Relaxed surfaces of Mn3Cr2H5 (P-3m1)

Miller indices refer to the conventional cell with roughly a = 2.7 Å, c = 11.1 Å. A slab's termination, or an adsorbate's site, needn't be the most stable one. Unless it was free, the lattice is the bulk crystal's, which may come from another functional.

A (0001) slab (4 Cr, 10 H and 6 Mn atoms), relaxed in r2SCAN with the first 8 atoms held:
20
Lattice="2.7815 0 0 0 4.7666 0 0 0 24.0796" pbc="T T F"
H 1.391 2.324 10.255
H 0 4.707 10.255
Mn 1.391 0.701 11.54
Mn 0 3.084 11.54
H 1.391 2.254 12.672
H 0 4.637 12.672
Mn 0 1.423 13.804
Mn 1.391 3.806 13.804
Mn 1.391 2.31 7.081
Mn 0 4.693 7.081
H 1.391 0.729 8.449
H 0 3.112 8.449
Cr 0 1.525 9.354
Cr 1.391 3.908 9.354
H 1.391 2.333 15.101
H 0 4.717 15.101
Cr 1.391 0.737 16.139
Cr 0 3.121 16.139
H 0 1.473 17.041
H 1.391 3.856 17.041

A (0001) slab (4 Cr, 10 H and 6 Mn atoms), relaxed in r2SCAN with the first 8 atoms held:
20
Lattice="2.7815 0 0 0 4.7666 0 0 0 24.0593" pbc="T T F"
H 1.391 2.184 10.689
H 0 4.567 10.689
Cr 1.391 0.6 11.602
Cr 0 2.983 11.602
H 0 1.394 12.539
H 1.391 3.778 12.539
Mn 1.391 2.124 13.804
Mn 0 4.507 13.804
Mn 1.391 0.677 7.07
Mn 0 3.06 7.07
H 1.391 2.184 8.355
H 0 4.567 8.355
Mn 0 1.414 9.386
Mn 1.391 3.797 9.386
H 1.391 0.582 15.011
H 0 2.966 15.011
Cr 0 1.36 16.107
Cr 1.391 3.743 16.107
H 1.391 2.091 17.028
H 0 4.474 17.028

A (01-12) slab (20 Cr, 50 H and 30 Mn atoms), relaxed in r2SCAN:
100
Lattice="5.5188 0 0 -0.2683 12.0116 0 0 0 25.6524" pbc="T T F"
H 2.209 5.867 7.127
H 4.968 5.867 7.127
H 0.111 3.199 7.253
H 2.87 3.199 7.253
H 1.45 0.798 7.352
H 4.21 0.798 7.352
Mn 0.747 4.866 7.841
Mn 3.506 4.866 7.841
Cr 1.513 2.385 8.204
Cr 4.272 2.385 8.204
Mn -0.12 11.926 8.245
Mn 2.639 11.926 8.245
Mn 2.256 7.175 8.433
Mn 5.015 7.175 8.433
Cr 1.112 9.562 8.504
Cr 3.871 9.562 8.504
H 0.107 1.815 9.416
H 2.866 1.815 9.416
H 1.366 3.829 9.483
H 4.125 3.829 9.483
H 1.114 11.157 9.721
H 3.873 11.157 9.721
H 2.512 9.112 9.775
H 5.272 9.112 9.775
Mn 1.253 5.564 10.371
Mn 4.013 5.564 10.371
Cr -0.019 3.254 10.486
Cr 2.741 3.254 10.486
Mn 1.37 0.931 10.608
Mn 4.129 0.931 10.608
H 2.557 6.872 10.601
H 5.316 6.872 10.601
Cr 2.472 10.63 10.747
Cr 5.232 10.63 10.747
Mn 1.141 8.233 10.848
Mn 3.901 8.233 10.848
H 1.33 2.704 11.547
H 4.089 2.704 11.547
H -0.07 4.72 11.586
H 2.69 4.72 11.586
H 2.746 0.091 11.831
H 5.505 0.091 11.831
H 1.076 10.066 11.803
H 3.835 10.066 11.803
Mn -0.146 6.537 12.554
Mn 2.614 6.537 12.554
Cr 1.311 4.194 12.705
Cr 4.07 4.194 12.705
Mn 2.715 1.87 12.826
Mn 5.474 1.87 12.826
H 1.201 7.875 12.826
H 3.961 7.875 12.826
Cr 1.091 11.557 12.947
Cr 3.851 11.557 12.947
Mn 2.548 9.214 13.098
Mn 5.308 9.214 13.098
H -0.075 3.649 13.822
H 2.685 3.649 13.822
H 1.327 5.685 13.85
H 4.086 5.685 13.85
H 1.341 1.035 14.106
H 4.1 1.035 14.106
H 2.472 11.031 14.066
H 5.232 11.031 14.066
Mn 1.261 7.518 14.804
Mn 4.021 7.518 14.804
Cr -0.07 5.121 14.905
Cr 2.69 5.121 14.905
Mn 1.301 2.808 15.044
Mn 4.06 2.808 15.044
H -0.154 8.879 15.052
H 2.605 8.879 15.052
Cr 2.689 0.485 15.166
Cr 5.449 0.485 15.166
Mn 1.149 10.187 15.281
Mn 3.908 10.187 15.281
H 1.288 4.594 15.931
H 4.048 4.594 15.931
H -0.11 6.639 15.878
H 2.65 6.639 15.878
H 2.564 1.925 16.237
H 5.323 1.925 16.237
H 1.036 11.921 16.169
H 3.796 11.921 16.169
Cr 1.29 6.189 17.148
Cr 4.05 6.189 17.148
Mn 0.146 8.576 17.22
Mn 2.906 8.576 17.22
Cr 1.158 1.354 17.448
Cr 3.917 1.354 17.448
Mn 2.523 3.825 17.407
Mn 5.282 3.825 17.407
Mn 1.656 10.885 17.812
Mn 4.415 10.885 17.812
H 1.22 2.941 18.3
H 3.98 2.941 18.3
H 2.56 0.54 18.4
H 5.319 0.54 18.4
H 0.193 9.884 18.525
H 2.953 9.884 18.525

A (01-11) slab (12 Cr, 30 H and 18 Mn atoms), relaxed in r2SCAN with the first 23 atoms held:
60
Lattice="2.7815 0 0 -1.3907 11.3761 0 0 0 27.8507" pbc="T T F"
Mn 0 5.778 11.387
H 1.391 9.44 11.438
H 1.391 0.046 11.776
H 1.391 7.072 11.932
H 0 2.722 12.087
H 1.391 4.705 12.425
Mn 0 8.366 12.477
Cr 1.391 10.695 12.766
Mn 1.391 1.661 13.091
Cr 0 4.002 13.415
Mn 1.391 6.332 13.705
H 0 9.993 13.756
H 0 0.6 14.094
H 0 7.626 14.25
H 1.391 3.276 14.405
H 0 5.258 14.743
Mn 1.391 8.92 14.795
Cr 0 11.249 15.084
Mn 0 2.215 15.409
Cr 1.391 4.556 15.733
Mn 0 6.886 16.023
H 1.391 10.547 16.074
H 1.391 1.153 16.412
H 0 10.343 7.206
H 1.391 6.237 7.344
H 0 1.474 7.625
Mn 0 7.322 7.81
H 1.391 3.664 7.864
Cr 1.391 9.678 8.167
Mn 1.391 0.56 8.37
Cr 0 2.944 8.732
Mn 1.391 5.263 8.935
H 0 8.895 9.233
H 0 6.56 9.637
H 1.391 10.963 9.589
H 1.391 2.129 9.865
H 0 4.226 10.145
Mn 1.391 7.78 10.158
Cr 0 10.158 10.483
Mn 0 1.083 10.829
Cr 1.391 3.437 11.09
H 1.391 8.193 16.55
H 0 3.837 16.737
H 1.391 5.851 17.056
Mn 0 9.469 17.148
Cr 0 0.422 17.397
Mn 1.391 2.784 17.697
Cr 0 5.125 18.023
Mn 1.391 7.492 18.33
H 0 10.999 18.308
H 0 1.71 18.667
H 1.391 4.302 18.864
H 0 8.72 18.891
H 0 6.356 19.264
Mn 1.391 9.985 19.6
Cr 1.391 0.9 19.759
Mn 0 3.215 20.145
Cr 1.391 5.503 20.375
H 0 0.15 20.694
Mn 0 7.86 20.768

A (10-10) slab (20 Cr, 50 H and 30 Mn atoms, net moment 1 μB), relaxed in r2SCAN with the first 40 atoms held:
100
Lattice="5.5188 0 0 2.5354 11.0657 0 0 0 26.291" pbc="T T F"
H 1.287 1.218 11.126
H 4.046 1.218 11.126
Mn 1.262 4.353 11.148
Mn 4.021 4.353 11.148
Cr 3.934 8.816 11.15
Cr 6.694 8.816 11.15
H 2.603 5.476 11.944
H 5.362 5.476 11.944
H 2.543 7.894 11.938
H 5.302 7.894 11.938
Mn 5.25 11.009 11.944
Mn 8.01 11.009 11.944
H 2.664 3.058 11.951
H 5.423 3.058 11.951
Cr 1.272 2.136 12.738
Cr 4.031 2.136 12.738
Mn 3.944 6.599 12.74
Mn 6.704 6.599 12.74
H 3.919 9.734 12.763
H 6.679 9.734 12.763
H 2.644 1.19 13.528
H 5.404 1.19 13.528
Mn 2.619 4.325 13.551
Mn 5.379 4.325 13.551
Cr 2.533 8.788 13.553
Cr 5.292 8.788 13.553
H 3.961 5.448 14.347
H 6.72 5.448 14.347
H 3.9 7.865 14.34
H 6.66 7.865 14.34
Mn 3.849 10.981 14.347
Mn 6.608 10.981 14.347
H 1.262 3.03 14.353
H 4.021 3.03 14.353
Cr 2.629 2.108 15.141
Cr 5.389 2.108 15.141
Mn 2.542 6.57 15.143
Mn 5.302 6.57 15.143
H 2.518 9.706 15.165
H 5.277 9.706 15.165
Mn 7.901 10.85 7.105
Mn 5.135 10.945 7.071
H 5.428 5.641 7.204
H 2.647 3.13 7.257
H 5.429 3.13 7.266
H 3.886 8.555 7.527
H 6.753 8.452 7.555
Mn 3.917 6.675 7.804
Cr 1.342 2.08 7.902
Cr 4.113 2.107 7.911
Mn 6.719 6.648 7.934
Mn 5.408 4.447 8.632
Mn 2.646 4.382 8.674
Cr 2.555 8.839 8.735
Cr 5.303 8.909 8.7
H 2.74 1.186 8.879
H 5.505 1.184 8.869
H 1.249 5.442 9.533
H 4.096 5.438 9.539
H 1.338 3.077 9.602
H 4.08 3.093 9.603
Mn 3.87 11.027 9.57
Mn 6.65 11.064 9.575
H 3.931 7.839 9.674
H 6.705 7.838 9.677
Cr 5.438 2.17 10.35
Mn 2.587 6.591 10.306
Mn 5.342 6.601 10.346
Cr 2.683 2.172 10.352
H 2.593 9.753 10.425
H 5.319 9.772 10.453
H 1.211 1.178 15.851
H 3.99 1.174 15.868
Cr 3.882 8.741 15.921
Mn 1.202 4.319 15.965
Mn 3.962 4.318 16.015
Cr 6.649 8.76 15.958
H 2.545 3.048 16.661
H 5.369 3.033 16.679
H 2.497 5.481 16.74
H 2.472 7.846 16.712
H 5.272 7.856 16.707
H 5.308 5.484 16.787
Mn 5.095 10.891 16.846
Mn 7.922 10.91 16.76
H 6.56 9.778 17.436
Mn 3.906 6.579 17.541
Cr 1.225 2.081 17.574
Cr 3.982 2.115 17.617
Mn 6.694 6.54 17.597
H 5.42 1.051 18.209
H 2.624 1.11 18.263
Mn 5.411 4.353 18.449
Cr 2.627 8.824 18.435
Cr 5.296 8.816 18.433
Mn 2.669 4.288 18.573
H 4.133 7.506 18.997
H 6.698 5.474 19.071
H 3.958 9.758 19.181
H 6.729 8.779 19.55

A (10-13) slab (12 Cr, 30 H and 18 Mn atoms, net moment 0.1 μB), relaxed in r2SCAN with the first 20 atoms held:
60
Lattice="2.7815 0 0 -1.3907 13.035 0 0 0 25.7328" pbc="T T F"
H 0 4.628 11.186
H 1.391 1.353 11.872
Mn 0 2.846 11.906
Cr 0 0.155 12.068
H 0 9.056 12.148
Mn 1.391 10.515 12.198
H 0 11.975 12.247
Cr 1.391 7.841 12.327
Mn 1.391 5.15 12.489
H 0 6.643 12.524
H 1.391 3.368 13.209
H 0 0.093 13.895
Mn 1.391 1.586 13.929
Cr 0 11.93 14.091
H 1.391 7.796 14.171
Mn 0 9.255 14.221
H 1.391 10.715 14.27
Cr 0 6.581 14.35
Mn 0 3.89 14.513
H 1.391 5.383 14.547
H 1.391 3.871 7.232
H 0 7.114 7.244
H 0 11.793 7.578
Mn 0 5.386 7.796
Cr 0 2.749 8.063
H 1.391 1.322 8.163
Mn 1.391 13.014 8.193
Mn 1.391 7.613 8.344
Cr 1.391 10.501 8.387
H 0 9.141 8.462
H 1.391 5.865 9.245
Mn 1.391 4.117 9.916
Cr 1.391 1.405 10.019
H 0 2.559 9.979
H 0 0.226 10.226
Mn 0 11.789 10.229
Cr 0 9.07 10.263
H 1.391 10.219 10.294
Mn 0 6.41 10.447
H 1.391 7.881 10.477
H 0 2.098 15.199
H 0 11.882 15.939
Mn 0 0.332 15.971
H 0 9.531 16.126
H 0 6.507 16.193
Mn 1.391 7.982 16.195
Cr 1.391 10.684 16.152
Cr 1.391 5.326 16.401
Mn 1.391 2.614 16.51
H 0 4.172 16.451
H 1.391 0.866 17.178
Cr 0 9.276 18.04
H 1.391 10.686 17.972
Mn 0 12.155 18.049
H 1.391 5.408 18.246
Mn 0 6.759 18.225
Cr 0 3.98 18.367
Mn 0 1.316 18.661
H 1.391 7.955 18.854
H 1.391 2.996 19.228

A (10-13) slab (24 Cr, 60 H and 36 Mn atoms), relaxed in r2SCAN:
120
Lattice="2.7815 0 0 0 26.07 0 0 0 26.4185" pbc="T T F"
H 1.391 3.74 7.193
H 0 16.908 7.24
H 1.391 20.142 7.227
H 0 11.813 7.573
H 1.391 24.836 7.584
Mn 0 5.414 7.753
Mn 1.391 18.417 7.787
Cr 0 2.755 8.055
Cr 1.391 15.778 8.067
H 1.391 1.332 8.177
Mn 1.391 13.011 8.2
H 0 14.353 8.167
Mn 0 26.055 8.207
Mn 1.391 7.614 8.349
Mn 0 20.647 8.323
H 0 9.09 8.427
Cr 1.391 10.499 8.381
H 1.391 22.184 8.439
Cr 0 23.541 8.384
H 1.391 5.862 9.224
H 0 18.891 9.232
Mn 1.391 4.116 9.911
Mn 0 17.146 9.917
Cr 1.391 1.411 10.022
H 0 2.564 9.974
Cr 0 14.437 10.021
H 1.391 15.595 9.989
H 0 0.235 10.244
Cr 0 9.086 10.245
Mn 0 11.788 10.238
H 1.391 13.257 10.237
Cr 1.391 22.108 10.238
Mn 1.391 24.827 10.243
H 1.391 10.242 10.295
H 0 23.26 10.293
Mn 0 6.399 10.431
Mn 1.391 19.443 10.427
H 0 20.915 10.445
H 1.391 7.884 10.457
H 0 4.631 11.215
H 1.391 17.666 11.2
H 1.391 1.37 11.853
Mn 0 2.839 11.925
H 0 14.404 11.853
Mn 1.391 15.873 11.925
Cr 0 0.168 12.093
H 0 9.042 12.084
Cr 1.391 13.201 12.087
H 1.391 22.083 12.077
Mn 1.391 10.507 12.216
Mn 0 23.543 12.217
Cr 1.391 7.83 12.305
H 0 11.981 12.265
Cr 0 20.864 12.298
H 1.391 25.018 12.271
Mn 1.391 5.156 12.48
H 0 6.633 12.498
Mn 0 18.192 12.471
H 1.391 19.671 12.494
H 1.391 3.364 13.217
H 0 16.399 13.202
H 0 0.093 13.924
Mn 1.391 1.571 13.948
H 1.391 13.131 13.922
Mn 0 14.608 13.94
Cr 0 11.934 14.114
H 0 20.816 14.148
Cr 1.391 24.969 14.12
H 1.391 7.783 14.155
Mn 0 9.257 14.203
Mn 1.391 22.291 14.201
Cr 0 6.563 14.333
H 1.391 10.722 14.336
Cr 1.391 19.596 14.326
H 0 23.751 14.342
Mn 0 3.89 14.494
Mn 1.391 16.925 14.494
H 1.391 5.359 14.567
H 0 18.394 14.566
H 0 2.098 15.218
H 1.391 15.133 15.204
Mn 0 0.32 15.992
H 0 11.88 15.963
Mn 1.391 13.366 15.989
H 1.391 24.919 15.973
H 0 9.523 16.124
H 1.391 22.572 16.125
H 0 6.507 16.183
Mn 1.391 7.976 16.181
Cr 1.391 10.679 16.175
H 1.391 19.529 16.175
Mn 0 21.008 16.174
Cr 0 23.726 16.181
H 0 4.168 16.43
Cr 1.391 5.326 16.399
H 1.391 17.2 16.446
Cr 0 18.353 16.398
Mn 1.391 2.616 16.502
Mn 0 15.648 16.509
H 1.391 0.872 17.187
H 0 13.901 17.193
Cr 0 9.265 18.038
H 1.391 10.674 17.992
Cr 1.391 22.294 18.035
H 0 23.651 17.979
Mn 0 12.151 18.071
Mn 1.391 25.187 18.096
Mn 0 6.753 18.219
H 0 18.433 18.243
Mn 1.391 19.779 18.211
H 1.391 5.411 18.253
Cr 0 3.985 18.352
Cr 1.391 17.011 18.365
Mn 0 1.347 18.632
Mn 1.391 14.351 18.668
H 1.391 7.949 18.848
H 0 20.996 18.834
H 1.391 2.854 19.179
H 0 16.029 19.229
H 0 25.692 19.193
